Relaxed structures: In0.9375Al0.0625As0.875Sb0.125/In0.6875Al0.3125As0.6875Sb0.3125 on GaSb(001)

Each layer is strained to the substrate's lattice, and an alloy is one quasirandom cell.

A superlattice of the two layers (Al7As38In41Sb10), relaxed in r2SCAN:
96
Lattice="8.6394 0 0 0 8.6394 0 0 0 36.5775" pbc="T T T"
In 8.618 0.083 0.834
In -0.001 4.223 0.823
In 4.335 0.063 0.865
In 4.316 4.225 0.859
As 2.148 0.024 2.338
As 6.486 0.029 2.349
As 2.158 4.285 2.376
As 6.478 4.286 2.375
In 6.46 6.507 3.835
In 2.167 2.135 3.907
In 6.471 2.129 3.893
In 2.175 6.495 3.854
As 8.624 6.497 5.334
As 4.331 2.035 5.417
As 8.627 2.139 5.381
As 4.331 6.595 5.412
In 4.392 4.303 6.771
In 8.545 4.331 6.818
Al 4.327 0.011 6.853
In 8.638 8.626 6.899
As 2.284 0.028 8.287
As 6.359 0.016 8.29
Sb 2.169 4.309 8.394
As 6.449 4.298 8.382
In 6.377 6.501 9.817
In 6.454 2.131 9.904
In 2.283 6.606 9.906
In 2.179 2.052 9.992
Sb 8.627 6.501 11.445
As 4.339 2.146 11.49
As 8.617 2.134 11.457
As 4.353 6.491 11.486
In 4.322 4.32 12.994
In 4.335 8.637 13.001
In 8.626 0.081 13.081
In 0.002 4.236 13.065
As 2.182 0.01 14.529
As 6.457 0.009 14.533
As 2.191 4.316 14.561
As 6.454 4.319 14.564
In 6.433 2.134 16.044
In 2.209 2.146 16.062
In 2.18 6.502 16.069
In 6.463 6.517 16.057
As 8.629 2.136 17.482
As 4.334 2.053 17.617
As 8.631 6.508 17.55
As 4.331 6.606 17.635
In 4.4 4.312 18.989
In 8.546 4.291 18.964
In 0.015 0.037 19.072
Al 4.326 0.034 19.057
As 2.285 0.092 20.497
As 6.375 0.057 20.464
Sb 2.145 4.284 20.57
As 6.482 4.279 20.569
In 6.438 6.52 21.941
In 2.21 6.612 22.024
In 6.464 2.13 22.132
In 2.186 2.089 22.262
Sb 8.623 6.532 23.635
As 8.605 2.111 23.711
As 4.368 2.219 23.762
Sb 4.344 6.409 23.751
Al 4.408 4.204 25.218
In 8.574 4.262 25.244
In 4.32 0.085 25.296
In 0.005 0.056 25.354
As 6.355 4.374 26.727
Sb 2.283 4.277 26.809
As 6.454 8.574 26.793
As 2.188 0.043 26.87
Al 6.334 6.492 28.095
In 6.436 2.145 28.206
Al 2.301 6.587 28.193
Al 2.196 2.056 28.304
Sb 8.608 6.482 29.492
As 0.069 2.125 29.562
As 4.351 6.614 29.619
As 4.245 2.03 29.694
In 4.363 4.322 31.024
Al 4.331 0.013 31.132
In 8.569 4.221 31.1
In 8.631 0.066 31.179
As 2.274 0.063 32.565
As 6.365 0.054 32.572
As 6.446 4.247 32.625
Sb 2.168 4.294 32.696
In 6.458 6.482 34.014
In 2.176 6.628 34.147
In 6.436 2.135 34.238
In 2.199 2.053 34.327
As 4.34 2.133 35.849
As 8.618 2.131 35.774
Sb 4.354 6.472 35.813
Sb 8.601 6.494 35.774
